Relaxed structures from a DFT study of the aqueous equilibrium [Ru(H2O)6]³⁺ + C6H5O3⁻ ⇌ [Ru(C6H5O3)(H2O)4]²⁺ + 2 H2O; ligand, in any protonation state: maltolate

They can include metastable forms and fragments. Learned potentials proposed many of the starting structures.

A dissolved species (6 C, 13 H, 7 O and 1 Ru atoms, charge +2, doublet), relaxed in B3LYP-D4 in a continuum of water:
27
pbc="F F F"
Ru 1.168 0.168 1.072
C -3.348 0.72 -0.812
C -2.164 -0.034 -1.288
O -2.354 -0.699 -2.447
C -1.396 -1.433 -3.024
C -0.154 -1.564 -2.481
C 0.116 -0.892 -1.26
O 1.247 -0.937 -0.645
C -0.935 -0.11 -0.668
O -0.655 0.515 0.482
H -3.114 1.249 0.119
H -3.665 1.449 -1.576
H -4.19 0.03 -0.637
H -1.731 -1.897 -3.952
H 0.606 -2.17 -2.974
O 1.882 1.813 0.065
O 3.134 -0.262 1.666
O 0.543 -1.501 2.107
O 0.944 1.298 2.855
H 1.956 1.714 -0.901
H 1.413 2.651 0.227
H 3.753 -0.521 0.962
H 3.593 0.399 2.213
H 0.511 -1.416 3.076
H 1.019 -2.326 1.908
H 1.679 1.905 3.051
H 0.142 1.849 2.862

A dissolved species (6 C, 15 H, 8 O and 1 Ru atoms, charge +2, doublet), relaxed in B3LYP-D4 in a continuum of water:
30
pbc="F F F"
Ru -0.82 1.006 -0.968
C 0.575 -2.915 -0.243
C 1.06 -1.921 0.75
O 1.455 -2.459 1.923
C 1.899 -1.692 2.927
C 1.973 -0.342 2.826
C 1.56 0.318 1.618
O 1.586 1.58 1.501
C 1.108 -0.559 0.55
O 0.771 -0.056 -0.65
H 0.738 -2.548 -1.264
H 1.09 -3.875 -0.104
H -0.508 -3.083 -0.112
H 2.182 -2.277 3.803
H 2.336 0.249 3.668
O -1.574 0.656 0.965
O -2.504 2.174 -1.438
O -1.888 -0.639 -1.634
O -0.042 1.351 -2.887
O 0.144 2.657 -0.262
H -1.331 1.336 1.617
H -2.545 0.594 1.003
H -2.429 2.764 -2.208
H -2.886 2.702 -0.716
H -1.932 -1.389 -1.014
H -1.611 -1.005 -2.493
H -0.65 1.124 -3.613
H 0.77 0.838 -3.054
H 0.669 3.117 -0.94
H 0.805 2.294 0.452

A dissolved species (6 C, 15 H, 8 O and 1 Ru atoms, charge +2, doublet), relaxed in B3LYP-D4 in a continuum of water:
30
pbc="F F F"
Ru -0.632 -0.305 1.464
C 2.168 -1.492 -1.62
C 1.465 -0.217 -1.909
O 1.492 0.173 -3.19
C 0.913 1.303 -3.6
C 0.253 2.117 -2.731
C 0.177 1.76 -1.361
O -0.469 2.546 -0.543
C 0.829 0.555 -0.943
O 0.903 0.18 0.331
H 2.564 -1.928 -2.545
H 1.478 -2.204 -1.141
H 2.995 -1.317 -0.913
H 1.029 1.474 -4.67
H -0.219 3.033 -3.086
O -2.185 -0.919 2.742
O 0.72 -0.3 3.074
O -1.09 1.586 1.699
O -0.198 -2.358 1.18
O -1.945 -0.354 -0.183
H 0.042 -2.859 1.978
H -3.077 -0.613 2.503
H -2.518 0.43 -0.241
H 1.599 0.03 2.816
H -0.609 1.976 2.448
H -2.544 -1.119 -0.196
H -0.867 -2.886 0.711
H 0.445 0.256 3.825
H -2.07 -0.724 3.688
H -0.648 2.175 0.415

A dissolved species (6 C, 13 H, 7 O and 1 Ru atoms, charge +2, doublet), relaxed in B3LYP-D4 in a continuum of water:
27
pbc="F F F"
Ru 0.143 1.586 0.056
C -2.143 -2.761 0.415
C -0.75 -2.405 0.055
O 0.044 -3.46 -0.224
C 1.329 -3.326 -0.568
C 1.933 -2.109 -0.667
C 1.156 -0.954 -0.391
O 1.606 0.252 -0.452
C -0.22 -1.134 -0.017
O -0.93 -0.028 0.246
H -2.728 -1.857 0.617
H -2.149 -3.406 1.31
H -2.613 -3.325 -0.407
H 1.812 -4.286 -0.752
H 2.982 -2.031 -0.952
O -0.408 1.75 -1.923
O -1.439 2.868 0.653
O 0.753 1.496 2.018
O 1.337 3.292 -0.197
H 0.324 1.788 -2.563
H -1.013 2.483 -2.139
H -1.555 3.653 0.089
H -2.306 2.427 0.666
H 0.045 1.45 2.685
H 1.387 0.787 2.23
H 1.109 4.083 0.321
H 2.298 3.166 -0.108

A dissolved species (6 C, 15 H, 8 O and 1 Ru atoms, charge +2, doublet), relaxed in B3LYP-D4 in a continuum of water:
30
pbc="F F F"
Ru -0.857 -1.348 0.344
C -0.883 2.804 -0.694
C 0.477 2.202 -0.648
O 1.479 3.1 -0.545
C 2.761 2.714 -0.518
C 3.12 1.408 -0.585
C 2.119 0.382 -0.687
O 2.428 -0.846 -0.735
C 0.745 0.853 -0.737
O -0.276 0 -0.932
H -1.253 2.83 -1.733
H -1.589 2.203 -0.106
H -0.856 3.831 -0.307
H 3.448 3.556 -0.434
H 4.175 1.131 -0.556
O -1.557 -2.852 1.631
O -2.399 -0.138 1.019
O 0.666 -2.558 -0.249
O -2.08 -2.1 -1.186
O 0.349 -0.673 1.931
H -3.03 -2.107 -0.97
H -1.961 -3.636 1.22
H -2.352 0.158 1.945
H 1.44 -1.909 -0.513
H 0.403 0.294 2.028
H -2.004 -1.587 -2.011
H 1.271 -0.981 1.886
H 0.45 -3.091 -1.034
H -3.304 -0.467 0.872
H -0.932 -3.176 2.303

A dissolved species (6 C, 15 H, 8 O and 1 Ru atoms, charge +2, doublet), relaxed in B3LYP-D4 in a continuum of water:
30
pbc="F F F"
Ru 1.463 -0.769 -0.445
C -1.106 0.982 2.554
C -1.736 0.899 1.212
O -2.796 1.698 1.03
C -3.465 1.74 -0.124
C -3.093 0.976 -1.187
C -1.971 0.116 -1.069
O -1.611 -0.593 -2.103
C -1.292 0.065 0.192
O -0.296 -0.783 0.436
H -0.923 -0.027 2.951
H -0.127 1.485 2.479
H -1.746 1.546 3.243
H -4.302 2.437 -0.103
H -3.647 1.029 -2.124
O 1.221 1.109 -1.372
O 0.691 -1.59 -2.051
O 2.332 0.18 1.236
O 3.389 -0.838 -1.285
O 1.758 -2.667 0.41
H 0.68 1.076 -2.181
H 4.079 -1.284 -0.763
H 0.694 -2.559 -1.983
H 2.576 -2.754 0.93
H 1.963 1.049 1.468
H 1.036 -2.922 1.013
H 2.333 -0.342 2.057
H 0.817 1.797 -0.816
H -0.682 -1.074 -2.039
H 3.762 0.016 -1.566

A dissolved species (6 C, 13 H, 7 O and 1 Ru atoms, charge +2, doublet), relaxed in B3LYP-D4 in a continuum of water:
27
pbc="F F F"
Ru -0.757 -1.245 -0.522
C 3.128 1.715 0.108
C 1.725 1.814 0.577
O 1.457 2.914 1.312
C 0.245 3.166 1.818
C -0.812 2.329 1.627
C -0.602 1.151 0.862
O -1.517 0.281 0.611
C 0.713 0.911 0.333
O 0.885 -0.206 -0.386
H 3.814 1.697 0.971
H 3.268 0.804 -0.485
H 3.385 2.593 -0.507
H 0.217 4.098 2.383
H -1.788 2.561 2.052
O -2.541 -2.337 -0.617
O 0.128 -2.74 -1.74
O -0.273 -2.262 1.202
O -1.283 -0.229 -2.233
H -2.673 -2.909 -1.393
H -3.365 -1.836 -0.493
H -0.09 -3.654 -1.485
H 1.1 -2.698 -1.754
H -0.049 -3.204 1.101
H -0.92 -2.198 1.927
H -1.25 -0.741 -3.06
H -2.144 0.225 -2.211

A dissolved species (6 C, 15 H, 8 O and 1 Ru atoms, charge +2, doublet), relaxed in B3LYP-D4 in a continuum of water:
30
pbc="F F F"
Ru -0.636 -0.308 1.466
C 2.17 -1.49 -1.622
C 1.462 -0.218 -1.91
O 1.491 0.175 -3.191
C 0.91 1.304 -3.6
C 0.248 2.115 -2.73
C 0.171 1.756 -1.36
O -0.476 2.542 -0.543
C 0.823 0.551 -0.944
O 0.897 0.174 0.329
H 2.558 -1.931 -2.549
H 1.486 -2.2 -1.131
H 3.004 -1.31 -0.925
H 1.027 1.477 -4.669
H -0.224 3.032 -3.084
O -2.185 -0.916 2.751
O 0.719 -0.307 3.075
O -1.091 1.586 1.699
O -0.21 -2.361 1.179
O -1.956 -0.357 -0.175
H 0.04 -2.863 1.974
H -3.073 -0.586 2.531
H -2.487 0.453 -0.267
H 1.624 -0.087 2.79
H -0.609 1.981 2.444
H -2.597 -1.089 -0.15
H -0.885 -2.889 0.719
H 0.507 0.335 3.776
H -2.052 -0.741 3.699
H -0.654 2.171 0.417

A dissolved species with 12 outer waters (6 C, 37 H, 19 O and 1 Ru atoms, charge +2, doublet), relaxed in B3LYP-D4 in a continuum of water:
63
pbc="F F F"
Ru -0.282 -0.123 0.19
C -5.13 -0.739 -0.616
C -3.94 -1.307 -1.296
O -4.221 -2.147 -2.315
C -3.27 -2.758 -3.029
C -1.944 -2.569 -2.781
C -1.577 -1.695 -1.725
O -0.358 -1.43 -1.401
C -2.622 -1.065 -0.968
O -2.255 -0.261 0.036
H -5.541 -1.466 0.106
H -4.855 0.172 -0.069
H -5.913 -0.509 -1.352
H -3.682 -3.398 -3.808
H -1.189 -3.077 -3.382
O -0.274 1.436 -1.122
O 1.795 -0.037 0.311
O -0.303 -1.746 1.464
O -0.318 1.205 1.837
H 0.272 1.26 -1.959
H 0.037 2.319 -0.789
H 2.286 -0.203 -0.554
H 2.119 0.814 0.7
H -0.506 -1.49 2.41
H 0.552 -2.252 1.447
H 0.486 1.779 1.86
H -1.128 1.794 1.869
O 2.157 -2.756 1.153
H 2.479 -1.838 1.08
H 2.682 -3.172 1.854
O 5.69 -0.508 -2.107
H 6.094 -0.088 -1.331
H 6.004 0.018 -2.859
O 2.954 -0.642 -1.957
H 2.699 -1.597 -1.965
H 3.939 -0.599 -2.011
O 0.926 3.787 -0.58
H 1.417 3.877 -1.433
H 0.462 4.626 -0.44
O 1.235 1.082 -3.213
H 1.916 0.46 -2.861
H 1.673 1.96 -3.235
O -1.002 -0.68 3.769
H -0.624 0.158 3.435
H -0.603 -0.853 4.656
O 2.27 3.696 -2.978
H 2.006 4.324 -3.671
H 3.235 3.787 -2.913
O -2.604 2.506 2.107
H -3.068 1.654 2.301
H -2.992 2.822 1.276
O 2.066 2.396 1.427
H 2.707 2.829 2.01
H 1.798 3.053 0.738
O 0.04 -1.268 6.236
H -0.288 -0.689 6.942
H 1.006 -1.191 6.289
O 1.825 -3.125 -1.645
H 2.028 -3.206 -0.691
H 0.974 -2.634 -1.65
O -3.473 -0.079 2.509
H -2.737 -0.36 3.092
H -3.131 -0.256 1.605
